Relaxed surfaces of Y3AlN (Pm-3m)

Miller indices refer to the conventional cell with roughly a = 4.8 Å. A slab's termination, or an adsorbate's site, needn't be the most stable one. Unless it was free, the lattice is the bulk crystal's, which may come from another functional.

A (210) slab (12 Al, 12 N and 36 Y atoms), relaxed in r2SCAN:
60
Lattice="9.5378 0 0 0 10.6636 0 0 0 28.0963" pbc="T T F"
Y 2.378 0.998 7.776
Al 9.508 6.343 8.019
Y 9.362 9.555 8.509
Y 2.275 4.325 8.743
Y 4.912 9.718 8.696
N 2.388 9.76 8.738
Y 7.297 4.097 8.766
N 7.142 9.526 8.926
Y 2.327 7.525 9.589
Y 7.158 7.403 9.686
Al 4.668 2.157 9.833
Al 0.107 2.153 9.917
Y 7.224 0.121 10.768
N 7.141 5.232 10.765
N 2.393 5.341 10.791
Y 4.761 5.281 10.844
Y 0.006 5.34 10.9
Y 2.338 10.633 10.907
Y 2.39 3.196 11.947
Al 0.003 8.533 11.902
Al 4.774 8.55 11.86
Y 7.16 3.197 11.987
Y 7.144 6.403 12.928
Y 2.401 6.471 12.899
N 2.391 1.072 13.041
Y 4.771 1.055 12.996
N 7.162 1.072 13.015
Y 0.012 1.073 13.066
Al 4.772 4.268 14.025
Y 7.163 9.578 13.975
Al 0.004 4.263 14.071
Y 2.394 9.617 14.122
Y 4.781 7.457 15.03
Y 0.002 7.476 15.1
N 2.393 7.459 15.081
N 7.16 7.459 15.055
Y 2.375 2.128 15.168
Y 7.17 2.06 15.197
Y 2.391 5.334 16.11
Y 7.159 5.335 16.15
Al 0.005 10.644 16.236
Al 4.771 10.662 16.194
Y 4.775 3.191 17.197
Y 7.107 8.561 17.189
N 7.162 3.19 17.305
Y 9.53 3.25 17.252
N 2.372 3.299 17.331
Y 2.455 8.41 17.328
Al 4.876 6.378 18.18
Al 9.437 6.374 18.264
Y 2.389 1.128 18.41
Y 7.096 1.006 18.508
N 2.373 9.669 19.171
Y 2.528 4.434 19.331
Y 7.044 4.206 19.353
N 7.157 9.434 19.358
Y 0.144 9.476 19.4
Y 4.593 9.639 19.588
Al 4.739 2.188 20.077
Y 7.147 7.533 20.32
